Relaxed structures: I41/amd Sn(101) on P63/mmc Cd(0001)

3 cells of Sn(101) on 8 of Cd(0001), with [010] along [11-20]; the film is strained by +3.5% and +2.1% in the plane and −2.4% along its normal. The learned potential PET-MAD placed the film on the substrate, for up to three pairs of terminations. DFT then relaxed up to 6 Å on each side of the interface, with the rest of the substrate held and the rest of the film rigid, and the same atoms of each slab alone.

The interface (Cd40Sn30), relaxed in r2SCAN+rVV10:
70
Lattice="-5.9618 0 0 2.9809 -10.3261 0 0 0 38.4" pbc="T T F"
Cd -1.495 -9.466 6.826
Cd 1.486 -9.466 6.826
Cd -2.986 -6.885 6.826
Cd -0.005 -6.885 6.826
Cd -4.476 -4.303 6.826
Cd -1.495 -4.303 6.826
Cd -2.986 -1.722 6.826
Cd -0.005 -1.722 6.826
Cd -2.984 -8.604 9.639
Cd -0.003 -8.604 9.639
Cd -1.493 -6.022 9.639
Cd 1.488 -6.022 9.639
Cd -2.984 -3.441 9.639
Cd -0.003 -3.441 9.639
Cd -4.474 -0.859 9.639
Cd -1.493 -0.859 9.639
Cd -1.49 -9.466 12.361
Cd 1.491 -9.466 12.361
Cd -2.981 -6.884 12.361
Cd 0 -6.884 12.361
Cd -4.471 -4.303 12.361
Cd -1.49 -4.303 12.361
Cd -2.981 -1.721 12.361
Cd 0 -1.721 12.361
Cd -2.987 -8.592 15.044
Cd -0.001 -8.586 15.126
Cd -1.49 -6.005 15.123
Cd 1.481 -6.003 15.122
Cd -2.986 -3.424 15.096
Cd -0.004 -3.434 15.073
Cd -4.469 -0.845 15.103
Cd -1.509 -0.842 15.127
Cd -0.008 -1.707 17.746
Cd -2.982 -6.911 17.776
Cd -1.495 -9.469 17.859
Cd -4.468 -4.312 17.933
Cd -1.491 -4.321 17.922
Cd 1.512 -9.47 17.966
Cd 0.001 -6.878 17.994
Cd -2.99 -1.741 17.988
Sn -0.109 -3.127 20.612
Sn -0.124 -10.021 20.658
Sn -3.099 -6.555 20.748
Sn -3.077 -3.592 20.993
Sn -0.11 -0.159 20.992
Sn -0.107 -7.061 21.062
Sn -3.093 -8.354 23.222
Sn -0.111 -4.893 23.205
Sn -3.102 -1.441 23.182
Sn -0.112 -8.653 23.767
Sn -3.091 -5.23 23.772
Sn -0.123 -1.781 23.761
Sn 2.828 -9.909 25.905
Sn -0.153 -6.467 25.905
Sn -3.133 -3.025 25.905
Sn -3.133 -6.887 26.553
Sn -0.152 -3.445 26.553
Sn -3.133 -0.003 26.553
Sn -0.159 -8.157 28.766
Sn -3.14 -4.715 28.766
Sn -0.159 -1.273 28.766
Sn -3.138 -8.498 29.213
Sn -0.157 -5.056 29.213
Sn -3.138 -1.614 29.213
Sn -0.16 -9.772 31.397
Sn -3.141 -6.33 31.397
Sn -0.16 -2.888 31.397
Sn 2.82 -10.265 31.717
Sn -0.161 -6.823 31.717
Sn -3.142 -3.381 31.717

The strained slab of I41/amd Sn(101) alone (Sn30), relaxed in r2SCAN+rVV10:
30
Lattice="-5.9618 0 0 2.9809 -10.3261 0 0 0 24" pbc="T T F"
Sn -0.1 -10.001 6.555
Sn -3.08 -6.558 6.556
Sn -0.1 -3.115 6.555
Sn -0.105 -7.03 6.756
Sn -3.086 -3.588 6.757
Sn -0.105 -0.146 6.76
Sn -3.075 -8.439 9
Sn -0.095 -4.999 8.998
Sn -3.076 -1.558 8.999
Sn -0.104 -8.705 9.462
Sn -3.085 -5.262 9.463
Sn -0.104 -1.822 9.464
Sn 2.852 -9.958 11.676
Sn -0.128 -6.516 11.676
Sn -3.109 -3.074 11.676
Sn -3.109 -6.936 12.325
Sn -0.128 -3.494 12.325
Sn -3.109 -0.052 12.325
Sn -0.135 -8.206 14.538
Sn -3.116 -4.763 14.538
Sn -0.135 -1.321 14.538
Sn -3.114 -8.547 14.984
Sn -0.133 -5.105 14.984
Sn -3.114 -1.663 14.984
Sn -0.136 -9.821 17.168
Sn -3.117 -6.379 17.168
Sn -0.136 -2.937 17.168
Sn 2.844 -10.314 17.489
Sn -0.137 -6.872 17.489
Sn -3.118 -3.43 17.489
